Relaxed surfaces of Si3N4 (P6/m)

Miller indices refer to the conventional cell with roughly a = 14.2 Å, c = 2.9 Å. A slab's termination, or an adsorbate's site, needn't be the most stable one. Unless it was free, the lattice is the bulk crystal's, which may come from another functional.

A (10-10) slab (24 N and 18 Si atoms), relaxed in r2SCAN:
42
Lattice="2.8908 0 0 0 14.3162 0 0 0 26.817" pbc="T T F"
N 0 9.403 6.88
Si 1.445 9.269 7.691
N 1.445 7.68 8.613
N 1.445 10.415 9.11
Si 0 4.533 9.355
Si 0 7.498 9.542
N 1.445 3.61 9.6
Si 0 10.329 10.026
N 0 5.945 10.301
N 0 8.714 10.793
Si 1.445 3.012 11.322
N 0 11.548 11.274
N 1.445 13.99 11.504
N 0 2.12 11.588
Si 1.445 12.246 11.882
Si 0 5.495 11.996
Si 0 0.443 12.069
N 1.445 4.508 12.196
Si 0 8.542 12.465
N 0 6.842 12.994
N 1.445 9.207 13.194
N 1.445 12.267 13.623
N 0 0.316 13.823
Si 0 12.933 14.352
N 1.445 2.65 14.622
Si 0 6.715 14.748
Si 0 1.663 14.821
Si 1.445 9.228 14.935
N 0 5.038 15.229
N 1.445 7.484 15.313
Si 1.445 4.146 15.495
N 0 9.926 15.543
N 0 12.76 16.024
N 0 1.213 16.516
Si 0 11.146 16.791
N 1.445 3.548 17.218
Si 0 13.976 17.275
Si 0 2.625 17.462
N 1.445 11.059 17.707
N 1.445 13.795 18.204
Si 1.445 12.205 19.126
N 0 12.071 19.937

A (12-31) slab (120 N and 90 Si atoms), relaxed in r2SCAN:
210
Lattice="14.6051 0 0 5.8721 14.2793 0 0 0 25.8658" pbc="T T F"
N 1.698 3.623 6.782
N 16.344 5.271 7.022
N 8.824 0.249 7.139
Si 9.922 4.243 7.091
N 6.325 1.67 7.181
N 18.017 9.883 7.313
N 10.478 0.507 7.422
N 9.086 2.802 7.417
Si 10.499 6.598 7.43
N 4.728 7.182 7.459
N 15.555 11.72 7.524
Si 7.883 1.57 7.748
Si 3.232 6.013 7.67
Si 11.66 12.289 7.704
N 11.457 3.541 7.784
N 4.164 4.511 7.805
Si 5.175 0.965 8.047
Si 3.006 3.227 7.969
N 9.259 5.556 7.993
Si 15.541 13.353 7.994
N 9.954 8.211 8.08
Si 3.801 8.528 8.127
N 12.719 9.056 8.099
Si 11.102 9.473 8.09
Si 14.218 10.598 8.107
Si 16.757 10.589 8.082
Si 10.547 2.084 8.154
Si 15.413 4.324 8.157
N 12.061 6.268 8.151
Si 6.2 7.058 8.199
N 15.398 9.439 8.329
N 17.119 7.353 8.471
N 10.488 10.973 8.468
N 3.801 1.827 8.666
N 13.122 11.774 8.692
N 11.083 13.712 8.749
Si 12.273 4.663 8.8
N 6.65 5.542 8.756
N 7.015 8.382 8.914
Si 12.821 7.556 9.022
N 13.998 4.533 9.172
Si 5.236 4.621 9.155
N 1.942 3.694 9.255
Si 15.799 8.089 9.282
Si 8.306 5.427 9.382
Si 8.747 8.289 9.399
N 14.424 7.123 9.54
N 7.861 1.383 9.6
N 17.235 11.125 9.742
N 15.575 13.456 9.728
N 4.416 8.89 9.778
N 10.487 1.978 9.91
N 5.733 3.177 9.947
N 8.552 3.969 10.147
N 4.092 5.437 10.23
Si 10.276 10.832 10.183
Si 9.304 0.728 10.33
N 11.394 4.681 10.348
N 8.701 6.833 10.332
Si 4.323 2.184 10.362
Si 5.957 8.619 10.385
Si 13.09 11.565 10.4
Si 7.319 2.776 10.471
Si 2.656 4.451 10.534
Si 14.512 5.672 10.525
N 11.814 7.558 10.521
N 9.083 9.612 10.495
Si 11.006 13.576 10.451
Si 17.819 9.749 10.645
Si 16.067 12.059 10.577
Si 10.179 3.499 10.702
N 16.365 8.771 10.823
N 11.882 10.343 10.758
N 14.649 10.999 10.818
N 9.868 12.326 10.947
N 12.51 13.036 11.127
N 4.71 0.776 11.244
N 16.064 5.421 11.269
N 6.122 7.08 11.263
N 3.286 3.094 11.39
Si 11.77 6.02 11.372
N 6.474 9.862 11.481
Si 12.147 8.887 11.584
Si 4.787 6.096 11.673
Si 15.133 9.579 11.748
Si 7.777 6.84 11.815
N 13.444 5.843 11.885
Si 8.147 9.706 11.959
N 9.19 0.638 12.066
N 13.796 8.601 12.107
N 7.312 2.685 12.233
N 18.412 10.253 12.207
N 16.638 12.515 12.164
N 9.981 3.365 12.44
N 5.256 4.658 12.562
N 8.016 5.37 12.607
N 3.556 6.895 12.606
Si 9.72 12.194 12.679
Si 16.7 5.96 12.785
N 10.784 6.104 12.808
N 8.165 8.204 12.826
Si 5.382 9.998 12.845
Si 8.821 2.11 12.881
Si 3.89 3.593 12.918
Si 12.526 12.92 12.863
Si 15.443 13.498 12.947
Si 4.639 0.701 12.984
Si 6.807 4.171 13.003
Si 13.951 7.093 13.02
N 11.168 8.887 13.04
N 8.549 10.987 13.057
Si 17.238 11.131 13.08
Si 9.613 4.896 13.187
N 15.777 10.196 13.259
N 11.317 11.721 13.259
N 14.077 12.432 13.304
N 9.351 13.726 13.426
N 6.149 0.126 13.632
N 2.695 4.576 13.702
N 15.526 6.838 13.659
N 4.271 2.173 13.8
N 5.537 8.49 13.758
Si 11.185 7.385 13.907
N 5.889 11.247 13.981
Si 4.2 7.512 14.118
Si 11.556 10.251 14.051
Si 14.546 10.995 14.193
Si 7.186 8.204 14.282
N 12.859 7.228 14.385
Si 7.563 11.071 14.494
N 16.047 13.997 14.475
N 8.75 2.036 14.622
N 13.21 10.011 14.603
N 17.874 11.67 14.597
N 6.822 4.055 14.739
N 9.465 4.765 14.919
N 4.684 6.092 15.048
N 17.573 8.32 15.043
N 7.451 6.747 15.108
Si 16.119 7.342 15.221
Si 9.154 13.592 15.164
Si 3.266 5.032 15.289
N 7.519 9.533 15.345
Si 4.821 11.418 15.341
Si 16.677 12.639 15.332
Si 6.142 0.036 15.395
Si 8.327 3.515 15.415
N 10.25 7.479 15.371
Si 9.138 0.628 15.503
Si 4.156 2.084 15.536
Si 6.243 5.526 15.466
Si 13.376 8.472 15.481
N 10.632 10.258 15.534
N 7.939 12.409 15.518
N 15.24 11.654 15.636
Si 9.056 6.259 15.683
N 10.781 13.121 15.719
N 13.6 13.913 15.918
N 2.974 0.833 15.956
N 3.758 3.634 16.138
N 16.703 5.966 16.124
N 14.917 8.201 16.088
N 5.6 1.429 16.266
N 4.909 9.968 16.326
Si 10.586 8.802 16.466
Si 11.027 11.663 16.484
Si 18.139 9.002 16.584
N 17.391 13.397 16.61
Si 14.097 12.469 16.711
N 5.335 12.558 16.694
Si 6.512 9.535 16.844
N 12.318 8.708 16.952
N 8.25 3.379 17.117
N 12.683 11.549 17.11
Si 7.059 12.428 17.066
N 9.659 0.984 17.2
N 6.211 5.317 17.173
N 8.845 6.118 17.398
N 16.819 9.738 17.395
N 3.935 7.652 17.537
Si 2.914 0.728 17.712
Si 15.532 8.563 17.739
Si 13.133 10.033 17.667
N 7.272 10.823 17.715
Si 18.525 12.767 17.709
Si 8.286 1.846 17.819
Si 5.115 6.493 17.759
Si 17.181 6.502 17.784
Si 8.231 7.618 17.776
N 6.614 8.035 17.767
N 9.379 8.88 17.786
Si 3.792 3.738 17.872
N 10.074 11.535 17.872
Si 16.327 13.864 17.897
Si 5.578 1.241 18.118
N 15.169 12.58 18.061
N 7.875 13.549 18.082
Si 7.673 4.802 18.161
Si 16.101 11.078 18.195
N 3.778 5.371 18.342
N 4.375 0.01 18.448
N 2.983 2.305 18.444
N 14.605 9.908 18.407
Si 8.834 10.493 18.436
N 15.921 7.208 18.552
N 7.136 1.142 18.685
N 4.637 2.562 18.727
N 17.594 11.82 18.844
Si 9.411 12.848 18.775
N 17.635 13.468 19.083

A (21-30) slab (72 N and 54 Si atoms), relaxed in r2SCAN:
126
Lattice="2.8908 0 0 0 37.8771 0 0 0 31.6317" pbc="T T F"
N 0 8.981 6.855
N 0 33.94 7.043
N 1.445 2.622 7.528
Si 1.445 8.594 7.578
Si 0 3.525 7.677
Si 1.445 34.35 7.742
N 1.445 6.783 7.931
N 1.445 36.171 8.061
Si 0 6.324 8.756
Si 0 36.667 8.816
N 0 0.56 8.953
Si 1.445 1.458 9.018
N 0 4.601 8.967
N 1.445 9.215 9.294
N 1.445 33.781 9.483
Si 0 8.838 10.133
N 1.445 2.631 10.287
N 0 7.06 10.334
Si 0 34.225 10.312
Si 0 3.621 10.437
N 0 35.98 10.457
N 0 22.526 11.562
N 0 9.586 11.71
N 0 4.579 11.803
Si 0 36.934 11.839
N 1.445 0.056 11.947
Si 0 6.353 11.862
N 0 33.549 11.901
Si 0 31.841 12.098
N 1.445 16.164 12.232
Si 0 17.115 12.305
Si 1.445 22.133 12.285
Si 1.445 10.045 12.514
N 1.445 20.329 12.637
N 1.445 11.817 12.731
N 1.445 6.741 12.767
N 1.445 31.346 12.947
Si 1.445 1.184 13.271
N 0 2.129 13.277
N 0 36.002 13.342
Si 0 3.856 13.414
Si 0 12.358 13.518
Si 0 19.854 13.456
Si 0 34.322 13.469
N 0 14.1 13.617
Si 1.445 15.031 13.661
N 0 18.137 13.662
N 1.445 22.75 14.001
N 1.445 4.408 14.196
N 1.445 9.494 14.165
N 1.445 33.732 14.282
Si 1.445 6.175 14.415
Si 1.445 32.028 14.61
N 1.445 0.121 14.683
Si 0 22.371 14.84
Si 0 37.035 14.762
N 1.445 16.156 14.978
N 0 20.593 15.036
Si 0 9.881 15.072
N 0 11.661 15.132
Si 0 17.155 15.115
N 0 6.639 15.218
N 0 31.544 15.414
N 0 36.094 16.218
N 0 23.121 16.414
Si 0 12.605 16.517
N 0 18.1 16.499
N 0 9.168 16.595
Si 0 19.879 16.559
N 1.445 13.604 16.654
Si 0 7.39 16.791
N 1.445 29.64 16.949
Si 0 30.602 16.869
Si 1.445 35.61 17.022
Si 1.445 23.586 17.217
N 1.445 25.353 17.436
N 1.445 33.906 17.35
N 1.445 20.267 17.467
N 1.445 7.011 17.631
N 0 11.623 17.969
Si 1.445 14.73 17.971
N 0 15.66 18.014
Si 0 17.403 18.114
Si 0 9.906 18.176
Si 0 25.905 18.218
Si 0 33.315 18.162
N 0 31.636 18.29
N 0 27.632 18.355
Si 1.445 28.576 18.361
N 1.445 36.292 18.685
N 1.445 17.943 18.901
N 1.445 23.019 18.865
N 1.445 9.432 18.995
Si 1.445 19.715 19.117
Si 1.445 7.628 19.347
Si 0 12.646 19.326
N 1.445 13.596 19.4
Si 0 35.796 19.534
N 1.445 29.705 19.685
N 0 34.089 19.731
Si 0 23.408 19.77
N 0 25.182 19.829
Si 0 30.703 19.793
N 0 20.175 19.922
N 0 7.234 20.069
Si 0 26.139 21.195
N 0 31.657 21.175
N 0 22.7 21.297
N 1.445 27.13 21.345
Si 0 33.413 21.32
Si 0 20.923 21.499
N 1.445 33.857 22.149
N 1.445 20.546 22.337
Si 1.445 28.302 22.614
N 0 25.159 22.665
N 0 29.201 22.679
Si 0 30.971 22.816
Si 0 23.436 22.876
N 1.445 31.467 23.571
N 1.445 22.977 23.7
Si 1.445 33.288 23.89
Si 0 26.236 23.954
Si 1.445 21.166 24.054
N 1.445 27.138 24.104
N 0 33.698 24.589
N 0 20.78 24.777

A (11-20) slab (48 N and 36 Si atoms), relaxed in r2SCAN:
84
Lattice="2.8908 0 0 0 24.7964 0 0 0 30.9219" pbc="T T F"
N 0 7.987 6.871
Si 1.445 8.256 7.635
N 1.445 9.983 8.294
N 1.445 14.333 8.593
Si 0 15.191 8.911
Si 0 10.326 9.13
N 0 20.703 9.135
N 1.445 7.365 9.236
N 0 12.037 9.6
Si 1.445 12.907 9.835
N 1.445 18.341 9.777
Si 1.445 20.186 9.773
Si 0 7.644 10.134
N 0 16.002 10.381
Si 0 17.734 10.501
N 0 9.34 10.61
N 1.445 13.817 11.303
Si 0 4.965 11.435
N 0 6.678 11.566
Si 0 14.761 11.639
N 1.445 20.469 11.575
Si 0 10.013 12.149
N 1.445 4.316 12.174
N 0 18.158 12.19
Si 0 19.942 12.329
N 1.445 10.973 12.444
N 0 15.442 13.161
Si 0 7.139 13.253
N 0 8.813 13.447
Si 0 17.173 13.556
Si 1.445 4.67 13.937
N 1.445 6.405 13.938
Si 1.445 11.83 13.958
N 0 20.38 14.016
N 0 12.756 14.144
N 1.445 17.38 14.518
N 0 4.042 14.634
Si 0 14.426 14.605
Si 1.445 20.683 14.894
Si 0 9.557 15.038
N 1.445 10.517 15.142
N 1.445 22.376 15.444
N 1.445 14.818 15.478
N 1.445 1.881 15.779
Si 0 2.841 15.884
Si 1.445 16.512 16.028
N 0 8.357 16.288
Si 0 22.769 16.317
N 1.445 19.814 16.404
N 0 24.439 16.778
N 0 16.814 16.906
Si 1.445 0.568 16.964
N 1.445 5.993 16.984
Si 1.445 7.728 16.985
Si 0 20.022 17.366
N 0 3.585 17.475
Si 0 5.259 17.669
N 0 21.753 17.761
N 1.445 1.425 18.478
Si 0 17.253 18.593
N 1.445 8.082 18.748
N 0 19.037 18.732
Si 0 2.385 18.773
N 1.445 16.725 19.347
Si 0 22.434 19.283
N 0 5.72 19.356
Si 0 7.433 19.487
N 1.445 23.378 19.619
N 0 3.058 20.312
Si 0 19.46 20.421
N 0 21.192 20.541
Si 0 4.755 20.787
Si 1.445 17.009 21.149
N 1.445 18.854 21.145
Si 1.445 24.288 21.087
N 0 0.361 21.322
N 1.445 5.033 21.686
Si 0 2.072 21.792
N 0 16.491 21.787
Si 0 22.004 22.011
N 1.445 22.862 22.329
N 1.445 2.415 22.628
Si 1.445 4.143 23.287
N 0 4.411 24.051

A (11-20) slab (48 N and 36 Si atoms), relaxed in r2SCAN:
84
Lattice="2.8908 0 0 0 24.7964 0 0 0 28.0255" pbc="T T F"
N 1.445 10.054 6.815
N 1.445 14.335 7.105
Si 1.445 5.397 7.538
Si 0 15.097 7.52
Si 0 10.268 7.56
N 0 20.688 7.683
N 1.445 7.063 7.915
N 0 4.689 8.226
N 0 12.007 8.231
N 1.445 18.328 8.335
Si 1.445 20.173 8.325
Si 1.445 12.794 8.512
Si 0 7.604 8.772
N 0 15.989 8.93
N 0 9.262 9.114
Si 0 17.731 9.06
N 1.445 13.823 9.889
Si 0 4.909 9.985
N 1.445 20.469 10.124
N 0 6.645 10.195
Si 0 14.767 10.212
N 1.445 4.292 10.734
Si 0 9.957 10.666
N 0 18.157 10.751
N 1.445 10.936 10.933
Si 0 19.946 10.88
N 0 15.453 11.723
Si 0 7.113 11.852
N 0 8.798 11.995
Si 0 17.18 12.122
Si 1.445 4.649 12.481
N 1.445 6.385 12.535
Si 1.445 11.812 12.451
N 0 12.748 12.629
N 0 20.404 12.563
Si 0 14.405 13.146
N 1.445 17.375 13.084
N 0 4.01 13.18
Si 1.445 20.707 13.442
Si 0 9.561 13.577
N 1.445 10.529 13.655
N 1.445 14.794 14.023
N 1.445 22.401 14.002
N 1.445 1.869 14.371
Si 0 2.837 14.448
Si 1.445 16.488 14.584
N 0 8.388 14.845
N 1.445 19.819 14.941
Si 0 22.789 14.879
N 0 24.446 15.396
N 1.445 6.013 15.49
Si 1.445 7.749 15.545
N 0 16.791 15.462
Si 1.445 0.587 15.574
Si 0 20.015 15.903
N 0 3.6 16.03
Si 0 5.286 16.174
N 0 21.742 16.302
N 1.445 1.462 17.092
Si 0 17.248 17.145
N 1.445 8.106 17.291
N 0 19.037 17.275
Si 0 2.441 17.36
N 0 5.754 17.83
Si 0 22.427 17.813
N 1.445 16.726 17.902
Si 0 7.489 18.04
N 1.445 23.371 18.137
N 0 3.136 18.912
Si 0 19.464 18.965
N 0 21.206 19.095
Si 0 4.794 19.254
Si 1.445 24.4 19.513
Si 1.445 17.021 19.701
N 1.445 18.866 19.691
N 0 0.391 19.794
N 0 7.709 19.8
N 1.445 5.335 20.111
N 0 16.506 20.343
Si 0 2.13 20.465
Si 1.445 7.001 20.487
Si 0 22.097 20.506
N 1.445 22.86 20.92
N 1.445 2.344 21.21

A (21-31) slab (120 N and 90 Si atoms), relaxed in r2SCAN:
210
Lattice="14.6051 0 0 -5.8721 14.2793 0 0 0 26.0252" pbc="T T F"
N 3.5 11.048 6.885
N 6.112 9.148 7.123
N 5.235 6.001 7.231
Si 7.61 8.656 7.328
N -0.514 10.482 7.324
Si 10.511 9.296 7.508
N 4.695 11.627 7.529
Si -0.657 14.078 7.544
N 7.961 6.99 7.585
Si 4.027 2.48 7.75
N 12.278 5.313 7.71
N -0.555 7.606 7.659
N 11.299 2.601 7.837
N 8.81 9.776 7.784
Si 2.988 9.771 7.871
Si -1.775 11.262 7.921
N 1.021 13.752 7.91
Si 9.542 6.461 8.046
Si 4.028 5.42 8.107
N 9.56 0.134 8.163
N 0.461 6.449 8.172
N 1.681 8.787 8.197
Si -0.048 9.151 8.198
Si 5.537 10.24 8.227
N 9.639 4.852 8.329
Si 6.49 6.244 8.299
Si 11.385 4.138 8.42
Si -1.266 6.269 8.441
N -1.707 12.904 8.408
Si 7.988 0.739 8.492
N 5.063 1.297 8.507
N 8.47 2.344 8.535
N 10.527 7.78 8.487
N -3.202 10.534 8.46
Si 10.209 1.69 8.587
Si 4.235 12.887 8.654
N 4.223 3.862 8.805
N 6.891 4.707 9.104
Si 1.681 7.223 9.09
N 4.141 9.639 9.128
Si 8.417 3.934 9.19
N 3.216 6.457 9.179
Si 8.287 10.139 9.424
Si 1.353 12.857 9.381
N 6.689 10.726 9.458
N 2.851 12.111 9.457
N 5.953 7.308 9.665
N 5.452 13.19 9.901
Si 5.516 4.101 10.012
N -0.501 9.297 9.986
Si 5.647 1.132 10.105
Si -3.616 10.758 10.116
N 0.121 11.991 10.127
Si -1.431 12.819 10.141
N 7.288 0.283 10.181
N 11.662 4.117 10.234
N -1.548 6.607 10.157
Si 10.119 7.983 10.2
N 8.456 8.54 10.185
N 9.327 11.251 10.239
N 10.449 1.556 10.349
Si 3.416 10.675 10.309
Si 4.448 6.793 10.393
Si 6.059 11.749 10.673
N 1.176 7.351 10.776
N 5.855 2.64 10.862
N 9.012 3.932 10.869
Si 11.87 5.653 10.929
N 10.258 6.446 10.875
Si 7.118 7.741 10.878
Si -0.533 7.779 10.861
N 2.041 9.936 10.921
Si 0.389 10.48 10.883
N -2.632 11.918 10.941
N 4.629 0.047 10.962
N -3.549 9.24 10.957
Si 10.799 0.088 11.085
Si 10.552 3.09 11.063
N 4.963 5.281 11.164
N 4.624 11.133 11.453
N 3.84 7.821 11.639
Si 9.032 5.47 11.677
N 7.524 6.234 11.667
Si 2.21 8.372 11.692
Si 7.888 0.133 11.894
Si 8.823 11.534 11.88
N 7.209 12.106 11.919
N 3.505 13.634 11.877
N 6.454 8.764 12.139
N 11.934 0.34 12.396
Si 6.352 2.529 12.523
Si 6.111 5.529 12.468
N -0.959 8.021 12.558
N -0.012 10.674 12.585
Si -3.037 12.16 12.611
N 0.758 13.43 12.62
N 7.861 1.674 12.68
N 12.234 5.55 12.653
Si 10.645 9.393 12.659
N 8.998 9.964 12.672
Si 3.937 12.14 12.69
N -4.721 12.656 12.686
Si -0.838 14.202 12.665
N 10.984 2.972 12.757
Si 4.993 8.163 12.872
Si 6.6 13.145 13.153
N 6.482 4.056 13.268
N 9.605 5.355 13.345
N 1.709 8.653 13.339
Si 7.657 9.168 13.335
N 5.232 1.479 13.372
Si -2.174 7.106 13.36
N 10.836 7.878 13.405
Si 0.026 9.148 13.415
N -3 10.634 13.44
N 2.596 11.344 13.353
Si 0.949 11.915 13.366
Si 11.114 4.5 13.502
N -2.053 13.287 13.467
Si 11.355 1.5 13.558
N 5.532 6.689 13.629
N 5.14 12.544 13.887
Si 9.578 6.896 14.131
N 8.089 7.674 14.148
N 4.384 9.202 14.106
Si 2.771 9.774 14.145
Si 8.434 1.559 14.349
Si -5.221 12.936 14.333
N 9.942 0.794 14.358
N 7.754 13.487 14.387
N 6.97 10.175 14.572
N 12.503 1.748 14.861
Si 6.667 6.941 14.94
Si 6.914 3.939 14.962
Si 5.596 1.376 15.096
N -1.768 6.981 15.063
N -0.379 9.39 15.084
Si -3.4 10.828 15.142
N 9.553 11.372 15.104
N 0.538 12.068 15.068
Si 4.475 13.567 15.147
N 7.208 0.582 15.15
N 8.454 3.097 15.157
N 11.611 4.389 15.163
Si -2.478 13.529 15.164
N -4.187 13.957 15.249
Si 5.534 9.559 15.352
Si 13.018 0.236 15.632
N 7.017 5.473 15.677
Si 8.178 10.633 15.717
N 5.804 2.911 15.791
N 10.178 6.746 15.844
N 2.267 10.057 15.786
N 3.138 12.769 15.84
Si 1.475 13.325 15.825
N 4.408 0.421 15.868
Si 11.819 5.897 15.92
Si -1.58 8.489 15.884
N -3.132 9.317 15.898
Si 0.605 10.55 15.909
Si 11.95 2.928 16.013
N -2.51 12.011 16.04
N 6.142 8.119 16.124
N 5.641 14 16.361
Si 10.241 8.451 16.644
N 8.743 9.197 16.568
N 4.905 10.582 16.568
Si 3.307 11.169 16.602
N 14.25 0.572 16.846
Si 9.049 3.095 16.835
N 10.575 2.322 16.921
N 7.453 11.669 16.898
Si -4.693 14.085 16.935
N 13.243 3.167 17.22
Si 7.257 5.339 17.438
Si 7.359 8.421 17.371
N 8.996 4.685 17.491
N -2.202 5.732 17.518
Si 9.478 6.29 17.533
N 1.067 13.528 17.538
Si 4.127 0.76 17.585
Si 6.081 2.891 17.606
N -1.304 8.404 17.617
N 0.19 10.774 17.565
Si 10.976 0.785 17.726
N 7.827 2.177 17.696
Si 6.057 11.068 17.799
Si -2.963 12.157 17.827
N -4.692 12.521 17.828
N 2.399 0.579 17.853
Si 13.438 1.609 17.919
N 7.906 6.895 17.862
Si 7.924 0.568 17.979
N 10.573 7.556 18.115
Si -1.236 10.046 18.105
N 6.167 4.427 18.189
N 2.784 11.532 18.241
Si 8.606 11.538 18.155
N 5.188 1.715 18.315
Si -1.167 4.549 18.275
N 9.505 0.039 18.44
N -2.457 13.703 18.366
Si -2.354 7.23 18.481
N 6.899 9.681 18.497
Si 1.083 12.012 18.518
N -2.497 10.826 18.702
Si 3.984 12.652 18.697
N 12.231 1.028 18.794
N 5.482 12.16 18.903
N 8.094 10.26 19.14
